Relaxed structures from a DFT study of one H2O molecule in amorphous SiO2 of low density

They can include metastable forms, forms that only their symmetry keeps from distorting, and reference structures, such as a clean host or a free molecule. Many lattices were held, and may come from another functional. Learned potentials proposed many of the starting structures, and made any amorphous part.

A cell of the film with one added H2O (2 H, 73 O and 36 Si atoms), relaxed in r2SCAN+rVV10:
111
Lattice="12.4494 0.5335 -0.5064 0.535 12.3085 0.1234 -0.499 0.114 12.1183" pbc="T T T"
O 5.021 5.592 -0.131
O 7.387 6.542 -0.101
O 11.628 1.986 -0.006
Si 7.781 3.344 0.064
Si 4.289 9.213 0.088
Si 11.597 10.569 0.06
Si 10.775 3.281 0.444
O 9.206 2.868 0.69
O 11.171 6.429 0.673
Si 6.336 5.697 0.816
O 2.941 9.739 0.807
O 10.379 10.135 1.026
O 6.953 4.231 1.14
O 1.237 7.726 1.236
Si 2.053 6.327 1.293
O 5.193 8.593 1.28
O 0.46 10.197 1.506
H 5.374 0.522 1.684
O 11.469 4.039 1.714
Si 1.711 9.21 1.703
Si 11.984 5.589 1.821
H 3.894 0.806 1.984
O 1.13 5.197 1.995
O 3.43 6.647 2.094
O 5.108 12.431 2.174
O 6.019 6.375 2.253
Si 4.821 7.454 2.383
Si 10.312 9.922 2.627
O 8.768 9.627 3.046
O 11.294 8.722 3.081
O 2.144 9.121 3.247
O 11.698 6.167 3.299
O 10.8 11.264 3.421
O 4.637 8.181 3.803
O 6.678 10.969 4.035
Si 11.692 7.561 4.13
O 3.951 10.721 4.099
Si 3.425 9.192 4.227
Si 7.976 10.075 4.389
O 9.527 0.982 4.828
Si 5.277 11.333 4.778
Si 10.399 11.71 4.927
O 4.704 0.612 5.017
O 0.698 7.283 5.291
O 10.582 7.536 5.309
O 7.505 8.808 5.258
O 9.032 10.916 5.314
O 7.037 1.716 5.557
O 2.933 8.7 5.67
O 9.042 3.381 5.776
Si 8.623 1.819 5.863
O 11.578 11.362 5.969
Si 5.61 1.292 6.185
O 5.245 10.548 6.222
Si 1.716 7.924 6.383
O 4.842 2.568 6.806
O 7.538 5.318 6.831
Si 10.197 7.112 6.821
O 10.103 5.498 6.925
Si 7.438 8.535 6.85
Si 8.883 4.457 6.97
O 6.205 7.508 7.118
O 0.949 9.061 7.237
Si 12.495 10.854 7.183
O 2.33 6.714 7.274
O 8.844 7.856 7.284
O 8.919 1.268 7.372
O 6.412 12.486 7.473
Si 5.965 10.924 7.615
O 5.181 5.058 7.705
O 7.21 9.886 7.734
Si 6.433 6.045 7.759
O 11.36 7.513 7.845
O 2.917 4.075 7.92
Si 4.483 3.63 7.973
O 0.967 11.538 8.29
O 8.783 3.659 8.379
Si 2.389 5.542 8.397
O 11.605 10.331 8.45
Si 8.68 2.081 8.761
O 0.885 5.335 8.945
O 4.965 10.793 8.87
O 7.224 1.68 9.33
O 6.835 6.322 9.3
O 4.936 2.984 9.4
Si -0.107 6.461 9.516
O 3.334 6.01 9.631
O 9.831 1.788 9.826
Si 12.391 9.749 9.758
Si 1.389 11.719 9.863
O 0.671 7.804 9.978
O 2.947 12.13 9.992
Si 5.84 1.852 10.155
Si 4.47 11.585 10.193
O 4.953 0.511 10.32
O 11.614 6.413 10.295
O -0.107 0.466 10.517
O 9.065 6.629 10.62
O 1.135 10.274 10.577
Si 7.574 6.023 10.685
Si 10.935 1.158 10.805
O 7.562 4.409 10.894
O 11.356 9.6 10.994
Si 3.34 6.462 11.168
O 3.497 8.078 11.209
O 10.328 4.429 11.321
Si 10.417 6.041 11.263
O 4.501 10.541 11.428
O 10.831 12.079 11.438
O 6.307 2.267 11.667
O 1.967 5.99 11.91

A cell of the film with one added H2O (2 H, 73 O and 36 Si atoms), relaxed in r2SCAN+rVV10:
111
Lattice="12.4494 0.5335 -0.5064 0.535 12.3085 0.1234 -0.499 0.114 12.1183" pbc="T T T"
O 7.391 6.486 -0.149
O 11.603 1.904 -0.044
Si 7.772 3.281 0.027
Si 11.568 10.489 0.017
Si 4.261 9.147 0.053
Si 10.764 3.206 0.408
O 11.155 6.351 0.636
O 9.192 2.807 0.662
Si 6.332 5.649 0.763
O 2.907 9.668 0.764
O 10.346 10.058 0.981
O 6.945 4.178 1.107
Si 2.044 6.245 1.247
O 1.22 7.642 1.198
O 5.161 8.536 1.253
O 0.426 10.11 1.472
O 11.462 3.961 1.676
Si 1.682 9.129 1.662
Si 11.977 5.511 1.779
O 1.119 5.115 1.941
O 3.42 6.574 2.046
O 6.02 6.323 2.202
Si 4.804 7.379 2.345
Si 10.277 9.848 2.582
H 5.847 3.525 2.974
O 11.245 8.639 3.042
O 8.728 9.571 3
H 4.748 2.488 3.248
O 2.128 9.054 3.203
O 11.694 6.091 3.256
O 10.775 11.187 3.376
O 5.108 3.325 3.567
O 4.616 8.098 3.769
O 6.627 10.888 4.018
Si 11.67 7.484 4.088
O 3.954 10.641 4.061
Si 3.405 9.112 4.184
Si 7.949 10.011 4.35
O 9.53 0.911 4.794
Si 5.25 11.218 4.819
Si 10.382 11.637 4.882
O 4.676 0.511 4.982
O 0.676 7.228 5.238
O 7.491 8.745 5.228
O 10.57 7.443 5.275
O 9.001 10.862 5.266
O 7.029 1.605 5.51
O 2.909 8.637 5.63
O 9.015 3.302 5.738
Si 8.609 1.737 5.825
O 11.554 11.266 5.923
Si 5.593 1.221 6.135
O 5.2 10.439 6.246
Si 1.695 7.851 6.339
O 4.83 2.483 6.781
O 7.526 5.256 6.78
Si 10.186 7.024 6.788
Si 7.432 8.464 6.819
Si 8.858 4.379 6.931
O 10.087 5.411 6.898
O 6.193 7.444 7.083
Si 12.471 10.772 7.142
O 2.31 6.637 7.22
O 8.836 7.779 7.246
O 0.93 8.98 7.205
O 8.902 1.19 7.337
O 6.388 12.404 7.423
Si 5.962 10.847 7.616
O 5.169 4.989 7.658
Si 6.42 5.975 7.712
O 7.213 9.816 7.706
O 11.345 7.428 7.815
Si 4.473 3.561 7.929
O 2.907 4.005 7.882
O 0.94 11.46 8.245
O 8.742 3.581 8.339
Si 2.38 5.473 8.35
O 11.58 10.251 8.409
Si 8.65 2.003 8.725
O 0.879 5.263 8.908
O 4.982 10.714 8.883
O 7.195 1.596 9.291
O 6.832 6.249 9.253
O 4.927 2.934 9.365
Si -0.115 6.384 9.482
O 3.326 5.958 9.578
Si 12.367 9.674 9.718
O 9.799 1.717 9.793
Si 1.361 11.646 9.818
O 0.656 7.734 9.94
O 2.922 12.051 9.943
Si 5.818 1.796 10.124
Si 4.448 11.529 10.177
O 4.914 0.466 10.294
O 11.619 6.333 10.268
O -0.136 0.396 10.466
O 1.105 10.205 10.537
Si 7.574 5.959 10.636
O 9.068 6.557 10.569
Si 10.91 1.083 10.763
O 7.558 4.348 10.862
O 11.332 9.518 10.954
Si 3.333 6.403 11.116
Si 10.412 5.963 11.225
O 3.489 8.021 11.161
O 10.319 4.352 11.281
O 4.467 10.503 11.429
O 10.813 11.999 11.391
O 6.296 2.215 11.627
O 4.524 5.656 11.93
O 1.965 5.925 11.861

A cell of the film with one added H2O (2 H, 73 O and 36 Si atoms), relaxed in r2SCAN+rVV10:
111
Lattice="12.5069 0.0057 0.1266 0.0006 11.9632 -0.1631 0.1262 -0.1593 12.4645" pbc="T T T"
O 10.311 1.211 0.096
Si 12.267 10.372 0.184
O 6.264 5.486 0.266
O 3.67 3.189 0.607
Si 6.977 1.197 0.704
Si 3.837 1.591 0.749
Si 7.521 6.353 0.799
O 0.584 11.587 0.772
O 5.395 1.241 1.15
O 3.271 5.677 1.135
Si 2.488 7.087 1.126
Si 12.123 5.747 1.178
O 0.901 6.72 1.184
O 11.331 9.567 1.231
Si 9.779 1.123 1.644
O 8.566 5.388 1.571
O 2.799 0.995 1.819
O 8.166 1.379 1.791
O 10.886 6.541 1.847
O 7.064 7.506 1.854
O 12.284 4.337 1.975
Si 1.596 -0.027 2.163
O 10.126 11.662 2.178
O 10.565 2.288 2.414
O 2.953 8.009 2.356
O 8.818 9.382 2.371
Si 10.291 10.059 2.381
O 2.246 10.544 2.474
Si 9.654 5.884 2.68
Si 11.316 3.564 3.028
Si 7.958 8.174 3.04
O 0.748 0.678 3.337
Si 2.37 9.177 3.312
O 10.2 4.633 3.539
O 8.983 7.028 3.597
O 0.92 8.672 3.793
O 10.966 9.602 3.769
O 12.253 3.061 4.226
O 7.015 8.609 4.261
Si 0.346 1.638 4.563
O 3.311 9.444 4.576
Si 12.125 9.091 4.756
O 1.612 1.965 5.509
O 11.721 0.895 5.55
O 11.679 7.804 5.622
O 12.469 10.339 5.748
Si 6.798 8.929 5.834
O 9.931 11.039 5.821
Si 3.728 9.499 6.131
O 7.376 10.427 6.086
O 5.231 8.924 6.167
Si 11.429 11.506 6.193
O 3.545 11.02 6.678
O 7.668 7.898 6.769
Si 8.718 10.855 6.858
O 2.729 8.588 7.006
Si 1.766 2.412 7.054
O 1.856 4.008 7.208
Si 11.712 7.267 7.151
O 12.299 5.747 7.254
O 3.053 1.582 7.6
O 10.188 7.304 7.674
O 8.535 0.293 7.782
O 11.531 11.767 7.791
O 0.475 1.982 7.945
Si 8.81 8.113 7.925
O 0.246 8.183 7.903
O 9.132 9.703 7.93
Si 3.016 0.011 8.03
Si 1.046 5.162 7.996
O 2.11 6.37 8.211
Si 1.847 7.974 8.193
O 1.508 11.64 8.392
Si 0.152 0.581 8.689
O 5.331 8.973 8.99
O 3.969 11.745 9.13
H 5.09 8.082 9.28
Si 8.386 0.463 9.367
O 0.503 4.613 9.44
O 8.309 7.649 9.377
H 4.675 9.556 9.398
O 7.918 1.99 9.579
O 2.317 8.621 9.626
O 7.319 11.319 9.713
O 9.716 0.181 10.197
O 12.168 0.894 10.332
O 5.467 1.626 10.392
O 6.608 4.097 10.36
O 6.14 6.728 10.52
Si 6.805 2.521 10.605
Si 4.547 0.319 10.674
O 0.981 6.773 10.739
Si 7.492 7.64 10.747
Si 0.702 5.196 10.933
Si 1.806 8.105 11.087
Si 6.832 10.676 11.116
Si 10.932 0.282 11.219
O 4.305 4.894 11.204
Si 5.863 5.271 11.189
O 5.244 10.967 11.163
O 7.189 9.13 11.286
O 11.41 10.779 11.508
O 1.875 4.374 11.71
O 3.485 0.789 11.791
O 0.916 9.221 11.802
O 8.309 6.888 11.941
O 7.302 2.26 12.121
O 11.953 5.177 12.088
O 2.943 7.693 12.175
O 7.455 11.553 12.336
Si 3.334 4.417 12.409

A cell of the film with one added H2O (2 H, 73 O and 36 Si atoms), relaxed in r2SCAN+rVV10:
111
Lattice="12.5069 0.0057 0.1266 0.0006 11.9632 -0.1631 0.1262 -0.1593 12.4645" pbc="T T T"
O 10.29 1.188 0.113
O 6.271 5.489 0.236
Si 12.267 10.334 0.224
O 3.702 3.176 0.533
Si 6.953 1.166 0.704
Si 3.824 1.58 0.713
Si 7.515 6.348 0.803
O 0.599 11.509 0.854
O 5.37 1.198 1.137
O 3.256 5.639 1.141
O 0.889 6.708 1.145
Si 2.479 7.054 1.149
Si 12.112 5.737 1.159
O 11.28 9.542 1.238
O 8.561 5.381 1.573
Si 9.75 1.093 1.659
O 2.764 1.044 1.795
O 8.136 1.339 1.798
O 10.882 6.529 1.85
O 12.222 4.275 1.867
O 7.043 7.478 1.878
Si 1.65 11.911 2.029
O 10.095 11.634 2.195
O 2.957 7.987 2.365
O 8.782 9.361 2.425
Si 10.258 10.035 2.403
O 10.533 2.246 2.45
O 2.425 10.578 2.494
Si 9.654 5.869 2.682
Si 11.312 3.542 2.985
Si 7.927 8.138 3.075
Si 2.442 9.185 3.309
O 0.8 0.612 3.394
O 10.214 4.614 3.533
O 8.97 6.998 3.614
O 0.94 8.82 3.749
O 10.943 9.59 3.793
O 1.059 5.821 4.001
O 12.317 3.058 4.147
O 6.964 8.555 4.298
H 1.058 4.927 4.369
Si 0.375 1.641 4.552
H 0.462 6.329 4.568
O 3.386 9.365 4.593
Si 12.154 9.155 4.749
O 11.723 0.954 5.549
O 1.619 2.007 5.511
O 11.808 7.82 5.607
O 12.459 10.392 5.761
O 9.933 11.098 5.802
Si 6.801 8.935 5.864
O 7.407 10.429 6.057
Si 3.733 9.521 6.155
Si 11.424 11.567 6.192
O 5.257 8.996 6.325
O 3.494 11.059 6.63
O 7.672 7.914 6.805
Si 8.733 10.879 6.844
Si 1.77 2.443 7.06
O 2.748 8.626 7.054
O 1.875 4.04 7.194
O 12.336 5.778 7.233
Si 11.766 7.303 7.151
O 3.05 1.606 7.602
O 10.226 7.34 7.615
O 8.534 0.3 7.791
O 11.513 11.827 7.788
Si 8.851 8.131 7.922
O 0.271 8.209 7.934
O 9.16 9.723 7.909
Si 2.998 0.031 8.016
O 0.477 2.025 7.953
Si 1.074 5.191 7.995
O 2.134 6.394 8.219
Si 1.874 7.999 8.239
O 1.49 11.677 8.393
Si 0.14 0.624 8.696
O 3.971 11.746 9.088
Si 8.387 0.438 9.382
O 0.508 4.629 9.421
O 8.388 7.659 9.385
O 7.928 1.963 9.617
O 2.33 8.645 9.666
O 7.304 11.289 9.688
O 9.706 0.12 10.222
O 12.136 0.923 10.335
O 5.466 1.584 10.401
O 6.582 4.06 10.356
O 6.2 6.693 10.459
Si 6.791 2.492 10.62
Si 4.528 0.279 10.651
O 1.019 6.769 10.722
Si 7.522 7.611 10.731
Si 0.707 5.202 10.921
Si 1.834 8.095 11.118
Si 6.81 10.661 11.098
O 5.225 10.93 11.136
Si 10.93 0.27 11.235
O 4.296 4.934 11.187
Si 5.863 5.269 11.159
O 7.133 9.104 11.197
O 11.459 10.787 11.529
O 1.869 4.358 11.691
O 3.465 0.747 11.771
O 0.907 9.173 11.851
O 8.321 6.915 11.967
O 7.282 2.244 12.141
O 11.942 5.207 12.053
O 2.96 7.672 12.207
O 7.44 11.526 12.319
Si 3.333 4.416 12.383

A cell of the film with one added H2O (2 H, 73 O and 36 Si atoms), relaxed in r2SCAN+rVV10:
111
Lattice="12.5069 0.0057 0.1266 0.0006 11.9632 -0.1631 0.1262 -0.1593 12.4645" pbc="T T T"
O 10.308 1.183 0.1
Si 12.249 10.345 0.173
O 6.228 5.532 0.276
O 3.656 3.16 0.627
H 4.507 9.594 0.59
Si 6.974 1.172 0.696
Si 3.832 1.557 0.733
Si 7.492 6.386 0.807
O 0.586 11.525 0.79
O 5.393 1.221 1.12
O 3.24 5.655 1.122
Si 2.479 7.075 1.141
Si 12.106 5.763 1.168
O 0.887 6.733 1.189
O 11.255 9.564 1.188
O 5.209 9.789 1.226
H 5.579 8.924 1.46
Si 9.77 1.113 1.646
O 8.533 5.422 1.578
O 2.807 0.935 1.8
O 8.156 1.337 1.793
O 10.862 6.552 1.835
O 7.045 7.547 1.875
O 12.26 4.351 1.962
Si 1.599 11.898 2.011
O 10.142 11.672 2.209
O 10.535 2.307 2.392
O 2.966 7.963 2.386
Si 10.296 10.068 2.4
O 8.813 9.409 2.467
O 2.231 10.515 2.533
Si 9.636 5.9 2.68
Si 11.293 3.574 3.012
Si 7.94 8.189 3.087
O 0.747 0.687 3.318
Si 2.428 9.147 3.349
O 10.18 4.645 3.53
O 8.964 7.033 3.613
O 11.057 9.61 3.741
O 0.998 8.631 3.886
O 12.229 3.064 4.205
O 6.95 8.581 4.293
Si 0.337 1.647 4.54
O 3.423 9.389 4.583
Si 12.175 9.1 4.773
O 11.721 0.898 5.535
O 1.599 1.996 5.48
O 11.668 7.835 5.638
O 12.514 10.359 5.753
O 9.968 11.008 5.825
Si 6.802 8.94 5.867
O 7.419 10.426 6.071
Si 3.741 9.523 6.155
Si 11.456 11.512 6.191
O 5.262 8.992 6.34
O 3.504 11.056 6.638
O 7.68 7.899 6.78
Si 8.752 10.851 6.862
Si 1.755 2.441 7.025
O 2.741 8.618 7.032
O 1.862 4.034 7.185
O 12.31 5.762 7.247
Si 11.727 7.28 7.159
O 3.044 1.616 7.56
O 10.205 7.297 7.686
O 8.561 0.29 7.778
O 11.542 11.786 7.786
O 0.468 2.012 7.922
Si 8.83 8.102 7.931
O 0.258 8.195 7.915
O 9.138 9.696 7.944
Si 3.01 0.051 8.005
Si 1.057 5.178 7.99
O 2.119 6.384 8.209
Si 1.86 7.989 8.212
O 1.513 11.688 8.405
Si 0.15 0.619 8.684
O 3.999 11.808 9.07
Si 8.379 0.457 9.363
O 0.511 4.616 9.429
O 8.311 7.612 9.366
O 7.918 1.986 9.584
O 2.319 8.631 9.646
O 7.294 11.316 9.68
O 9.7 0.159 10.203
O 12.141 0.937 10.318
O 5.472 1.641 10.418
O 6.622 4.1 10.392
O 6.124 6.712 10.498
Si 4.538 0.331 10.642
Si 6.817 2.521 10.625
Si 7.467 7.618 10.721
O 1.073 6.728 10.758
Si 0.72 5.168 10.932
Si 1.832 8.096 11.102
Si 6.801 10.684 11.096
O 5.219 10.971 11.118
Si 10.93 0.281 11.208
O 4.292 4.862 11.211
Si 5.843 5.272 11.19
O 7.117 9.123 11.158
O 11.448 10.784 11.467
O 1.858 4.305 11.713
O 3.469 0.786 11.763
O 0.88 9.16 11.816
O 8.28 6.933 11.957
O 7.323 2.257 12.137
O 11.956 5.199 12.073
O 2.965 7.734 12.222
O 7.469 11.55 12.29
Si 3.318 4.376 12.411

A cell of the film with one added H2O (2 H, 73 O and 36 Si atoms), relaxed in r2SCAN+rVV10:
111
Lattice="12.5069 0.0057 0.1266 0.0006 11.9632 -0.1631 0.1262 -0.1593 12.4645" pbc="T T T"
O 10.331 1.177 0.147
Si 12.225 10.375 0.164
O 6.252 5.512 0.27
O 3.64 3.164 0.632
Si 6.975 1.164 0.674
Si 3.826 1.562 0.719
Si 7.499 6.389 0.805
O 0.576 11.531 0.804
O 5.39 1.218 1.102
O 3.264 5.668 1.132
Si 2.489 7.083 1.126
Si 12.111 5.756 1.188
O 0.899 6.712 1.192
O 11.205 9.607 1.165
O 8.552 5.431 1.576
Si 9.759 1.125 1.673
O 2.816 0.924 1.791
O 8.138 1.339 1.786
O 10.874 6.563 1.842
O 7.049 7.545 1.864
O 12.244 4.342 1.976
Si 1.591 11.912 2.015
O 10.123 11.696 2.265
O 10.494 2.33 2.431
O 2.962 8.006 2.352
Si 10.27 10.087 2.405
O 8.782 9.437 2.474
O 2.219 10.541 2.577
Si 9.637 5.925 2.687
Si 11.271 3.588 3.041
Si 7.918 8.2 3.075
O 0.745 0.733 3.304
Si 2.404 9.146 3.353
O 10.179 4.679 3.555
O 8.964 7.062 3.61
O 11.049 9.594 3.723
O 0.981 8.604 3.875
O 12.205 3.081 4.237
O 6.931 8.58 4.291
Si 0.336 1.665 4.546
O 3.407 9.369 4.586
Si 12.159 9.084 4.762
O 11.738 0.89 5.54
O 1.606 2.016 5.475
O 11.646 7.823 5.631
O 12.519 10.342 5.737
O 9.985 10.991 5.812
Si 6.796 8.937 5.865
O 7.429 10.417 6.067
Si 3.731 9.518 6.157
Si 11.47 11.5 6.188
O 5.257 9.001 6.341
O 3.491 11.053 6.632
O 7.669 7.893 6.78
Si 8.77 10.834 6.85
Si 1.76 2.445 7.025
O 2.736 8.613 7.037
O 1.867 4.037 7.2
O 12.304 5.752 7.249
Si 11.713 7.268 7.151
O 3.047 1.615 7.557
O 10.191 7.267 7.685
O 8.597 0.274 7.765
O 11.553 11.775 7.783
O 0.465 2.013 7.908
Si 8.823 8.091 7.927
O 0.241 8.192 7.898
O 9.155 9.678 7.931
Si 3.01 0.05 8.004
Si 1.052 5.178 7.996
O 2.104 6.389 8.224
Si 1.84 7.994 8.213
O 1.516 11.695 8.411
Si 0.151 0.623 8.684
O 4.007 11.801 9.063
Si 8.386 0.469 9.342
O 0.497 4.619 9.437
O 8.304 7.622 9.369
O 7.862 1.983 9.49
O 2.28 8.645 9.644
O 7.311 11.316 9.667
H 10.03 3.692 9.908
O 9.686 0.21 10.223
O 12.147 0.965 10.31
O 5.456 1.66 10.404
O 6.632 4.101 10.373
O 6.126 6.706 10.497
Si 4.537 0.343 10.634
Si 6.823 2.521 10.588
O 0.992 6.761 10.749
Si 7.459 7.619 10.725
O 10.018 3.335 10.806
Si 0.717 5.189 10.934
Si 1.795 8.108 11.101
Si 6.807 10.688 11.074
O 5.23 10.994 11.125
Si 10.927 0.343 11.213
O 4.309 4.851 11.215
Si 5.859 5.264 11.188
O 7.087 9.121 11.161
H 10.543 3.959 11.332
O 11.462 10.832 11.443
O 3.46 0.798 11.748
O 1.869 4.355 11.717
O 0.86 9.171 11.837
O 8.285 6.938 11.952
O 7.335 2.212 12.088
O 11.95 5.175 12.086
O 2.936 7.699 12.184
O 7.454 11.511 12.313
Si 3.331 4.393 12.419

A cell of the film with one added H2O (2 H, 73 O and 36 Si atoms), relaxed in r2SCAN+rVV10:
111
Lattice="12.5069 0.0057 0.1266 0.0006 11.9632 -0.1631 0.1262 -0.1593 12.4645" pbc="T T T"
Si 12.22 10.248 0.125
O 6.24 5.531 0.258
O 0.607 1.957 0.377
Si 6.996 1.154 0.65
H 0.444 2.889 0.591
Si 3.843 1.548 0.717
O 3.648 3.156 0.714
Si 7.487 6.414 0.785
O 0.69 11.253 0.8
O 5.416 1.217 1.065
O 3.256 5.683 1.062
Si 12.126 5.781 1.108
Si 2.501 7.108 1.102
O 11.118 9.552 1.089
O 0.91 6.735 1.155
O 8.543 5.448 1.537
Si 9.774 1.116 1.606
O 2.909 0.777 1.757
O 8.155 1.311 1.767
O 10.876 6.564 1.761
O 7.057 7.572 1.847
O 12.26 4.352 1.894
Si 1.627 11.841 1.982
O 10.18 11.698 2.197
O 10.504 2.348 2.327
O 2.977 7.986 2.357
Si 10.277 10.085 2.371
O 8.776 9.478 2.512
Si 9.65 5.936 2.627
O 2.245 10.537 2.704
Si 11.282 3.591 2.962
Si 7.926 8.209 3.068
O 0.743 0.729 3.192
Si 2.437 9.107 3.39
O 10.203 4.687 3.485
O 8.995 7.074 3.563
O 11.117 9.59 3.656
O 1.022 8.545 3.925
O 12.218 3.069 4.147
O 6.929 8.546 4.288
Si 0.343 1.645 4.445
O 3.48 9.289 4.595
Si 12.178 9.068 4.743
O 11.741 0.876 5.442
O 1.609 1.992 5.384
O 11.615 7.836 5.626
O 12.526 10.341 5.704
O 9.984 10.994 5.757
Si 6.814 8.919 5.859
O 7.441 10.405 6.034
Si 11.472 11.504 6.119
Si 3.769 9.497 6.161
O 5.291 8.986 6.382
O 3.515 11.04 6.607
O 7.702 7.88 6.759
Si 8.781 10.834 6.81
Si 1.762 2.439 6.928
O 2.751 8.613 7.029
O 1.87 4.032 7.093
Si 11.715 7.262 7.14
O 12.304 5.744 7.223
O 3.047 1.613 7.472
O 8.591 0.273 7.729
O 10.205 7.264 7.705
O 11.549 11.796 7.712
O 0.471 2.018 7.826
Si 1.071 5.156 7.933
Si 8.84 8.095 7.915
O 0.256 8.177 7.882
O 9.177 9.684 7.894
Si 3.013 0.059 7.952
O 2.122 6.37 8.151
Si 1.856 7.973 8.185
O 1.514 11.709 8.358
Si 0.148 0.638 8.61
O 3.996 -0.112 9.192
Si 8.42 0.446 9.315
O 0.566 4.55 9.377
O 8.285 7.652 9.351
O 7.972 1.981 9.531
O 2.301 8.627 9.616
O 7.316 11.321 9.636
O 9.736 0.123 10.152
O 12.136 0.988 10.24
O 5.509 1.676 10.335
O 6.693 4.106 10.37
O 6.105 6.689 10.468
Si 4.548 0.394 10.588
Si 6.87 2.521 10.569
O 1.233 6.619 10.695
Si 7.425 7.628 10.694
Si 0.787 5.099 10.88
Si 6.79 10.698 11.038
Si 1.832 8.055 11.062
O 7.02 9.124 11.124
O 5.219 11.042 11.091
Si 10.957 0.304 11.168
O 4.334 4.767 11.201
Si 5.867 5.246 11.172
O 11.543 10.837 11.418
O 3.481 0.894 11.695
O 1.892 4.214 11.694
O 0.702 8.964 11.722
O 8.257 6.963 11.926
H 1.146 1.801 11.967
O 12.014 5.189 12.011
O 7.366 2.218 12.077
O 2.959 7.799 12.205
O 7.462 11.506 12.273
Si 3.347 4.345 12.416
O 10.375 1.009 12.509

A cell of the film with one added H2O (2 H, 73 O and 36 Si atoms), relaxed in r2SCAN+rVV10:
111
Lattice="12.5069 0.0057 0.1266 0.0006 11.9632 -0.1631 0.1262 -0.1593 12.4645" pbc="T T T"
Si 3.183 4.558 0.016
O 10.297 1.134 0.116
Si 12.292 10.371 0.2
O 6.231 5.522 0.286
Si 6.969 1.142 0.715
O 3.606 3.143 0.651
Si 3.831 1.55 0.812
Si 7.486 6.403 0.797
O 0.607 11.578 0.803
O 5.395 1.217 1.18
O 3.267 5.654 1.213
Si 2.489 7.071 1.167
O 11.307 9.584 1.22
Si 12.096 5.78 1.253
O 0.895 6.726 1.252
O 8.545 5.453 1.563
Si 9.77 1.084 1.666
O 8.15 1.267 1.812
O 7.044 7.571 1.845
O 2.826 0.943 1.905
O 10.868 6.586 1.929
O 12.228 4.36 2.036
Si 1.575 -0.028 2.226
O 10.175 11.666 2.257
O 10.493 2.321 2.377
O 2.964 8.04 2.356
O 8.821 9.415 2.442
Si 10.315 10.055 2.421
O 2.163 10.551 2.634
Si 9.602 5.925 2.708
Si 11.219 3.581 3.048
Si 7.915 8.213 3.062
O 0.683 0.76 3.305
Si 2.389 9.147 3.384
O 10.1 4.647 3.551
O 8.914 7.052 3.631
O 11.035 9.545 3.767
O 0.98 8.575 3.911
O 12.09 3.064 4.281
O 6.933 8.633 4.266
Si 0.28 1.673 4.565
O 3.4 9.368 4.61
Si 12.152 9.033 4.802
O 1.563 2.082 5.444
O 11.734 0.846 5.568
O 11.666 7.756 5.665
O 12.481 10.293 5.782
O 9.946 10.99 5.826
Si 6.799 8.931 5.853
O 7.389 10.423 6.096
Si 3.739 9.463 6.183
Si 11.441 11.464 6.215
O 5.263 8.93 6.337
O 7.704 7.886 6.734
O 3.519 10.975 6.711
Si 8.735 10.838 6.87
Si 1.739 2.407 7.016
O 2.749 8.527 7.038
Si 11.722 7.236 7.2
O 1.861 3.988 7.288
O 12.295 5.714 7.34
O 3.023 1.529 7.45
O 10.198 7.278 7.724
O 8.555 0.275 7.797
O 11.509 11.736 7.809
O 0.419 1.958 7.859
Si 8.817 8.088 7.921
O 0.261 8.163 7.928
O 9.127 9.68 7.947
Si 2.979 0.015 8.025
Si 1.053 5.138 8.071
Si 1.858 7.952 8.238
O 2.107 6.345 8.29
O 1.472 11.628 8.379
Si 0.134 0.589 8.68
O 3.934 11.818 9.125
O 8.248 7.613 9.341
Si 8.347 0.423 9.379
O 0.524 4.582 9.536
O 7.876 1.947 9.609
O 2.319 8.617 9.659
O 7.243 11.288 9.669
H 1.488 2.873 9.984
O 2.141 2.161 10.055
O 9.643 0.088 10.25
O 12.076 0.925 10.299
O 6.586 4.062 10.42
O 5.44 1.605 10.509
O 6.095 6.677 10.493
Si 4.487 0.305 10.697
Si 6.788 2.488 10.662
Si 7.426 7.598 10.708
O 0.934 6.805 10.768
H 2.058 1.807 10.951
Si 0.669 5.241 11.017
Si 1.826 8.1 11.119
Si 6.755 10.657 11.081
O 5.175 10.931 11.143
Si 10.903 0.24 11.213
Si 5.822 5.25 11.212
O 7.058 9.095 11.169
O 4.27 4.851 11.263
O 11.488 10.767 11.474
O 1.823 4.428 11.83
O 3.453 0.712 11.878
O 8.266 6.922 11.927
O 0.972 9.215 11.878
O 7.33 2.226 12.165
O 11.91 5.229 12.156
O 2.949 7.621 12.191
O 7.404 11.505 12.305
